Relaxed structures: P-3m1 TiTe2(0001) on P63mc GaN(0001)A

3 cells of TiTe2(0001) on 4 of GaN(0001)A, with [01-10] along [11-20]; the film is strained by −2.9% and −2.9% in the plane and +3.4% along its normal. The learned potential PET-MAD placed the film on the substrate, for up to three pairs of terminations. DFT then relaxed up to 6 Å on each side of the interface, with the rest of the substrate held and the rest of the film rigid, and the same atoms of each slab alone.

The strained slab of P-3m1 TiTe2(0001) alone (12 Te and 6 Ti atoms), relaxed in r2SCAN+rVV10:
18
Lattice="6.3647 0 0 -3.1824 5.512 0 0 0 24" pbc="T T F"
Te 0.158 0.898 6.836
Te 3.34 2.735 6.836
Te 0.158 4.572 6.836
Ti 4.394 0.901 8.597
Ti 1.212 2.738 8.597
Ti -1.97 4.575 8.597
Te 2.274 0.889 10.337
Te -0.909 2.727 10.337
Te 2.274 4.564 10.337
Te 0.155 0.892 13.627
Te 3.337 2.73 13.627
Te 0.155 4.567 13.627
Ti 4.397 0.884 15.38
Ti 1.214 2.722 15.38
Ti -1.968 4.559 15.38
Te 2.276 0.892 17.143
Te -0.907 2.729 17.143
Te 2.276 4.567 17.143

The interface (36 Ga, 36 N, 12 Te and 6 Ti atoms), relaxed in r2SCAN+rVV10:
90
Lattice="6.3647 0 0 -3.1824 5.512 0 0 0 50.4" pbc="T T F"
Ga 3.207 3.675 7.135
N 3.183 3.672 9.067
N 1.587 0.918 9.214
N 4.774 0.918 9.214
N -0.002 3.671 9.215
Ga -0.001 1.836 9.608
Ga 3.182 1.805 9.659
Ga -1.565 4.608 9.66
Ga 1.565 4.607 9.657
N 0.001 1.837 11.672
N 3.183 1.847 11.668
N -1.599 4.588 11.668
N 1.6 4.588 11.667
Ga 1.589 0.92 12.24
Ga 4.778 0.92 12.24
Ga 0.001 3.671 12.24
Ga 3.183 3.675 12.264
N 1.591 0.919 14.224
N 4.774 0.919 14.224
N 0 3.675 14.224
N 3.182 3.675 14.224
Ga 0 1.837 14.863
Ga 3.182 1.837 14.863
Ga -1.591 4.593 14.863
Ga 1.591 4.593 14.863
N 0 1.837 16.815
N 3.182 1.837 16.815
N -1.591 4.593 16.815
N 1.591 4.593 16.815
Ga 1.591 0.919 17.454
Ga 4.774 0.919 17.454
Ga 0 3.675 17.454
Ga 3.182 3.675 17.454
N 1.591 0.919 19.407
N 4.774 0.919 19.407
N 0 3.675 19.407
N 3.182 3.675 19.407
Ga 0 1.837 20.046
Ga 3.182 1.837 20.046
Ga -1.591 4.593 20.046
Ga 1.591 4.593 20.046
N 0 1.837 21.998
N 3.182 1.837 21.998
N -1.591 4.593 21.998
N 1.591 4.593 21.998
Ga 1.591 0.919 22.637
Ga 4.774 0.919 22.637
Ga 0 3.675 22.637
Ga 3.182 3.675 22.637
N 1.591 0.919 24.589
N 4.774 0.919 24.589
N 0 3.675 24.589
N 3.182 3.675 24.589
Ga 0 1.837 25.228
Ga 3.182 1.837 25.228
Ga -1.591 4.593 25.228
Ga 1.591 4.593 25.228
N 3.194 1.821 27.184
N 0.008 1.858 27.184
N -1.614 4.593 27.184
N 1.591 4.594 27.166
Ga 1.591 0.92 27.752
Ga 4.8 0.894 27.841
Ga 0.007 3.713 27.84
Ga 3.145 3.664 27.842
N 1.59 0.922 29.791
N 4.851 0.948 29.77
N 3.166 3.594 29.77
N -0.067 3.731 29.769
Ga 3.248 1.782 30.189
Ga 0.017 1.926 30.184
Ga -1.679 4.568 30.186
Te 3.676 0.974 33.019
Te 0.529 2.75 33.016
Te -2.619 4.644 33.017
Ti 1.589 4.628 34.723
Ti 1.588 0.956 34.817
Ti -1.59 2.792 34.77
Te 5.813 0.936 36.5
Te 2.647 2.807 36.501
Te -0.515 4.616 36.5
Te 3.708 0.95 39.808
Te 0.526 2.787 39.808
Te -2.657 4.625 39.808
Ti 1.585 0.942 41.562
Ti -1.597 2.78 41.562
Ti 1.585 4.617 41.562
Te -0.536 0.95 43.324
Te 2.647 2.787 43.324
Te -0.536 4.625 43.324
